Relaxed structures: I4/mmm Hf3Te2(001) on P63/mmc Cr2AlC(0001)

6 cells of Hf3Te2(001) on 12 of Cr2AlC(0001), with [2-10] along [11-20]; the film is strained by +4.5% and −2.4% in the plane and −0.2% along its normal. The learned potential PET-MAD placed the film on the substrate, for up to three pairs of terminations. DFT then relaxed up to 6 Å on each side of the interface, with the rest of the substrate held and the rest of the film rigid, and the same atoms of each slab alone.

The interface (24 Al, 24 C, 48 Cr, 36 Hf and 24 Te atoms), relaxed in r2SCAN+rVV10:
156
Lattice="-8.4727 0 0 2.8242 -9.7834 0 0 0 40.96" pbc="T T F"
Al -5.653 -8.147 6.543
Al -2.829 -8.147 6.543
Al -0.005 -8.147 6.543
Al -4.241 -5.701 6.543
Al -1.417 -5.701 6.543
Al 1.407 -5.701 6.543
Al -5.653 -3.255 6.543
Al -2.829 -3.255 6.543
Al -0.005 -3.255 6.543
Al -7.065 -0.809 6.543
Al -4.241 -0.809 6.543
Al -1.417 -0.809 6.543
Cr -4.237 -8.965 8.719
Cr -1.412 -8.965 8.719
Cr 1.412 -8.965 8.719
Cr -5.649 -6.519 8.719
Cr -2.824 -6.519 8.719
Cr 0 -6.519 8.719
Cr -7.061 -4.074 8.719
Cr -4.237 -4.074 8.719
Cr -1.412 -4.074 8.719
Cr -5.649 -1.628 8.719
Cr -2.824 -1.628 8.719
Cr 0 -1.628 8.719
C -5.649 -9.78 9.776
C -2.824 -9.78 9.776
C 0 -9.78 9.776
C -4.236 -7.334 9.776
C -1.412 -7.334 9.776
C 1.412 -7.334 9.776
C -5.649 -4.888 9.776
C -2.824 -4.888 9.776
C 0 -4.888 9.776
C -7.061 -2.442 9.776
C -4.236 -2.442 9.776
C -1.412 -2.442 9.776
Cr -5.647 -8.15 10.858
Cr -2.823 -8.15 10.858
Cr 0.001 -8.15 10.858
Cr -4.235 -5.704 10.858
Cr -1.411 -5.704 10.858
Cr 1.413 -5.704 10.858
Cr -5.647 -3.259 10.858
Cr -2.823 -3.259 10.858
Cr 0.001 -3.259 10.858
Cr -7.06 -0.813 10.858
Cr -4.235 -0.813 10.858
Cr -1.411 -0.813 10.858
Al -4.234 -8.975 12.941
Al -1.411 -8.967 12.935
Al 1.419 -8.973 12.935
Al -5.655 -6.524 12.935
Al -2.824 -6.521 12.935
Al 0.002 -6.521 12.933
Al -7.063 -4.074 12.94
Al -4.243 -4.066 12.935
Al -1.407 -4.07 12.941
Al -5.651 -1.625 12.941
Al -2.822 -1.622 12.94
Al 0.009 -1.632 12.947
Cr -5.643 -8.166 15.023
Cr -2.818 -8.171 15.014
Cr 0.021 -8.169 15.007
Cr -4.255 -5.695 14.999
Cr -1.402 -5.714 15.013
Cr 1.404 -5.713 15.024
Cr -2.835 -3.258 15.012
Cr 0.013 -3.262 15.044
Cr -5.67 -3.246 15.035
Cr -4.24 -0.813 15.029
Cr -1.392 -0.827 15.034
Cr -7.055 -0.828 15.052
C -2.816 -9.782 16.128
C -4.239 -7.331 16.069
C -1.398 -7.349 16.08
C 1.42 -7.35 16.095
C -5.656 -4.883 16.081
C -2.849 -4.885 16.076
C 0.003 -4.912 16.12
C -1.41 -2.45 16.105
C -4.25 -2.45 16.09
C -8.451 -0.017 16.121
C -2.817 -0.005 16.097
C -7.061 -2.448 16.152
Cr -2.833 -6.517 17.046
Cr -1.38 -8.953 17.127
Cr 1.424 -8.985 17.135
Cr -4.221 -8.948 17.137
Cr 0.007 -6.572 17.13
Cr -5.645 -6.517 17.107
Cr -4.25 -4.075 17.144
Cr -1.433 -4.09 17.074
Cr -2.825 -1.634 17.108
Cr -7.058 -4.098 17.153
Cr -5.64 -1.625 17.166
Cr 0.001 -1.649 17.208
Te 0.172 -8.276 19.281
Te -6.057 -5.181 19.324
Te -4.199 -1.988 19.313
Te -0.931 -3.5 19.431
Te -7.616 -0.289 19.353
Te -2.925 -6.848 19.494
Hf -6.812 -2.719 20.498
Hf -1.735 -0.993 20.472
Hf -2.209 -9.323 20.61
Hf -5.571 -7.656 20.583
Hf -3.528 -4.367 20.678
Hf -0.31 -5.932 20.759
Hf 0.389 -8.431 22.266
Hf -2.92 -6.848 22.338
Hf -6.171 -5.154 22.276
Hf -0.978 -3.44 22.304
Hf -4.288 -1.919 22.274
Hf -7.624 -0.303 22.279
Hf -2.185 -9.242 23.966
Hf -5.48 -7.612 23.966
Hf -0.302 -5.981 23.966
Hf -3.597 -4.351 23.966
Hf -6.892 -2.72 23.966
Hf -1.714 -1.089 23.966
Te 0.404 -8.428 25.284
Te -2.891 -6.797 25.284
Te -6.186 -5.167 25.284
Te -1.009 -3.536 25.284
Te -4.303 -1.906 25.284
Te -7.598 -0.275 25.284
Te -2.187 -9.244 28.383
Te -5.482 -7.613 28.383
Te -0.304 -5.983 28.383
Te -3.599 -4.352 28.383
Te -6.894 -2.722 28.383
Te -1.716 -1.091 28.383
Hf 0.405 -8.427 29.7
Hf -2.89 -6.796 29.7
Hf -6.185 -5.165 29.7
Hf -1.007 -3.535 29.7
Hf -4.302 -1.904 29.7
Hf -7.597 -0.274 29.7
Hf -2.181 -9.242 31.381
Hf -5.476 -7.612 31.381
Hf -0.298 -5.981 31.381
Hf -3.593 -4.351 31.381
Hf -6.888 -2.72 31.381
Hf -1.71 -1.09 31.381
Hf 0.406 -8.429 33.05
Hf -2.889 -6.798 33.05
Hf -6.184 -5.168 33.05
Hf -1.007 -3.537 33.05
Hf -4.302 -1.907 33.05
Hf -7.596 -0.276 33.05
Te -2.179 -9.244 34.37
Te -5.474 -7.613 34.37
Te -0.297 -5.983 34.37
Te -3.592 -4.352 34.37
Te -6.886 -2.721 34.37
Te -1.709 -1.091 34.37

The strained slab of I4/mmm Hf3Te2(001) alone (36 Hf and 24 Te atoms), relaxed in r2SCAN+rVV10:
60
Lattice="-8.4727 0 0 2.8242 -9.7834 0 0 0 28.8" pbc="T T F"
Te 0.416 -8.45 6.843
Te -2.879 -6.82 6.843
Te -6.174 -5.189 6.843
Te -0.996 -3.559 6.843
Te -4.291 -1.928 6.843
Te -7.586 -0.297 6.843
Hf -2.173 -9.266 8.179
Hf -5.468 -7.635 8.179
Hf -0.29 -6.005 8.179
Hf -3.585 -4.374 8.179
Hf -6.88 -2.743 8.179
Hf -1.702 -1.113 8.179
Hf 0.416 -8.45 9.847
Hf -2.879 -6.819 9.847
Hf -6.174 -5.189 9.847
Hf -0.996 -3.558 9.847
Hf -4.291 -1.928 9.847
Hf -7.586 -0.297 9.847
Hf -2.174 -9.265 11.533
Hf -5.469 -7.635 11.533
Hf -0.291 -6.004 11.533
Hf -3.586 -4.373 11.533
Hf -6.881 -2.743 11.533
Hf -1.703 -1.112 11.533
Te 0.415 -8.451 12.851
Te -2.88 -6.82 12.851
Te -6.175 -5.19 12.851
Te -0.997 -3.559 12.851
Te -4.292 -1.928 12.851
Te -7.587 -0.298 12.851
Te -2.175 -9.267 15.95
Te -5.47 -7.636 15.95
Te -0.292 -6.005 15.95
Te -3.587 -4.375 15.95
Te -6.882 -2.744 15.95
Te -1.704 -1.114 15.95
Hf 0.417 -8.449 17.267
Hf -2.878 -6.819 17.267
Hf -6.173 -5.188 17.267
Hf -0.995 -3.558 17.267
Hf -4.29 -1.927 17.267
Hf -7.585 -0.296 17.267
Hf -2.169 -9.265 18.948
Hf -5.464 -7.635 18.948
Hf -0.286 -6.004 18.948
Hf -3.581 -4.373 18.948
Hf -6.876 -2.743 18.948
Hf -1.699 -1.112 18.948
Hf 0.417 -8.451 20.617
Hf -2.878 -6.821 20.617
Hf -6.173 -5.19 20.617
Hf -0.995 -3.56 20.617
Hf -4.29 -1.929 20.617
Hf -7.585 -0.299 20.617
Te -2.168 -9.266 21.937
Te -5.463 -7.636 21.937
Te -0.285 -6.005 21.937
Te -3.58 -4.375 21.937
Te -6.875 -2.744 21.937
Te -1.697 -1.113 21.937

The interface (24 Al, 24 C, 48 Cr, 36 Hf and 24 Te atoms), relaxed in r2SCAN+rVV10:
156
Lattice="-8.4727 0 0 2.8242 -9.7834 0 0 0 43.2" pbc="T T F"
Cr -5.646 -8.152 7.388
Cr -2.822 -8.152 7.388
Cr 0.002 -8.152 7.388
Cr -4.234 -5.707 7.388
Cr -1.41 -5.707 7.388
Cr 1.414 -5.707 7.388
Cr -5.646 -3.261 7.388
Cr -2.822 -3.261 7.388
Cr 0.002 -3.261 7.388
Cr -7.058 -0.815 7.388
Cr -4.234 -0.815 7.388
Cr -1.41 -0.815 7.388
C -5.647 -9.782 8.399
C -2.823 -9.782 8.399
C 0.002 -9.782 8.399
C -4.235 -7.336 8.399
C -1.41 -7.336 8.399
C 1.414 -7.336 8.399
C -5.647 -4.89 8.399
C -2.823 -4.89 8.399
C 0.002 -4.89 8.399
C -7.059 -2.445 8.399
C -4.235 -2.445 8.399
C -1.411 -2.445 8.399
Cr -4.232 -8.967 9.494
Cr -1.408 -8.967 9.494
Cr 1.416 -8.967 9.494
Cr -5.645 -6.521 9.494
Cr -2.82 -6.521 9.494
Cr 0.004 -6.521 9.494
Cr -7.057 -4.075 9.494
Cr -4.232 -4.075 9.494
Cr -1.408 -4.075 9.494
Cr -5.645 -1.629 9.494
Cr -2.82 -1.629 9.494
Cr 0.004 -1.629 9.494
Al -5.648 -8.153 11.593
Al -2.824 -8.153 11.593
Al 0 -8.153 11.593
Al -4.236 -5.707 11.593
Al -1.412 -5.707 11.593
Al 1.412 -5.707 11.593
Al -5.649 -3.261 11.593
Al -2.824 -3.261 11.593
Al 0 -3.261 11.593
Al -7.061 -0.815 11.593
Al -4.236 -0.815 11.593
Al -1.412 -0.815 11.593
Cr -4.24 -8.974 13.661
Cr -1.406 -8.973 13.668
Cr 1.413 -8.97 13.682
Cr -5.648 -6.526 13.673
Cr -2.818 -6.521 13.651
Cr 0.01 -6.528 13.665
Cr -7.05 -4.082 13.664
Cr -4.235 -4.073 13.673
Cr -1.414 -4.068 13.656
Cr -5.642 -1.632 13.669
Cr -2.825 -1.628 13.683
Cr -0.009 -1.626 13.665
C 2.822 -9.782 14.746
C -4.229 -7.342 14.723
C -1.407 -7.335 14.722
C -5.64 -4.896 14.743
C -2.82 -4.891 14.726
C 0.009 -4.893 14.716
C -7.057 -2.45 14.72
C -1.42 -2.439 14.744
C -5.649 -0.003 14.73
C 0.003 -9.782 14.756
C 1.419 -7.34 14.75
C -4.233 -2.446 14.751
Cr -5.628 -8.152 15.821
Cr -2.818 -8.151 15.786
Cr -0.004 -8.146 15.818
Cr -4.217 -5.72 15.797
Cr -1.398 -5.696 15.779
Cr 1.418 -5.707 15.82
Cr -5.645 -3.261 15.817
Cr -2.824 -3.27 15.825
Cr 0.004 -3.263 15.769
Cr -7.062 -0.829 15.792
Cr -4.239 -0.81 15.822
Cr -1.41 -0.808 15.847
Al -4.175 -9.011 17.844
Al -2.747 -6.538 17.836
Al -7.056 -4.069 17.849
Al -1.395 -4.064 17.822
Al -0.006 -1.659 17.833
Al -1.455 -8.944 17.863
Al 1.432 -8.878 17.89
Al -5.633 -6.479 17.855
Al -0.033 -6.534 17.864
Al -4.295 -4.139 17.867
Al -2.859 -1.654 17.909
Al -5.654 -1.592 17.867
Te -4.231 -7.444 20.647
Te -0.963 -9.078 20.689
Te 0.876 -5.811 20.695
Te -2.343 -4.197 20.664
Te -5.668 -2.5 20.691
Te -0.451 -0.947 20.672
Hf 1.632 -8.273 21.956
Hf -1.683 -6.641 22.03
Hf -4.967 -4.982 21.953
Hf -3.043 -1.739 21.955
Hf -6.367 -0.08 22.041
Hf 0.238 -3.37 22.078
Hf -0.942 -9.087 23.695
Hf -4.275 -7.425 23.681
Hf 0.928 -5.833 23.69
Hf -2.375 -4.182 23.687
Hf -5.631 -2.542 23.692
Hf -0.474 -0.907 23.689
Hf 1.637 -8.258 25.372
Hf -1.658 -6.627 25.372
Hf -4.953 -4.997 25.372
Hf 0.225 -3.366 25.372
Hf -3.07 -1.736 25.372
Hf -6.365 -0.105 25.372
Te -0.952 -9.074 26.69
Te -4.247 -7.443 26.69
Te 0.931 -5.813 26.69
Te -2.364 -4.182 26.69
Te -5.659 -2.552 26.69
Te -0.481 -0.921 26.69
Te 1.636 -8.259 29.789
Te -1.659 -6.629 29.789
Te -4.954 -4.998 29.789
Te 0.224 -3.368 29.789
Te -3.071 -1.737 29.789
Te -6.366 -0.107 29.789
Hf -0.95 -9.073 31.106
Hf -4.245 -7.442 31.106
Hf 0.933 -5.811 31.106
Hf -2.362 -4.181 31.106
Hf -5.657 -2.55 31.106
Hf -0.479 -0.92 31.106
Hf 1.642 -8.258 32.787
Hf -1.653 -6.627 32.787
Hf -4.948 -4.997 32.787
Hf 0.23 -3.366 32.787
Hf -3.065 -1.736 32.787
Hf -6.36 -0.105 32.787
Hf -0.95 -9.075 34.456
Hf -4.245 -7.444 34.456
Hf 0.933 -5.814 34.456
Hf -2.362 -4.183 34.456
Hf -5.657 -2.553 34.456
Hf -0.479 -0.922 34.456
Te 1.643 -8.259 35.776
Te -1.652 -6.629 35.776
Te -4.947 -4.998 35.776
Te 0.231 -3.368 35.776
Te -3.064 -1.737 35.776
Te -6.359 -0.106 35.776
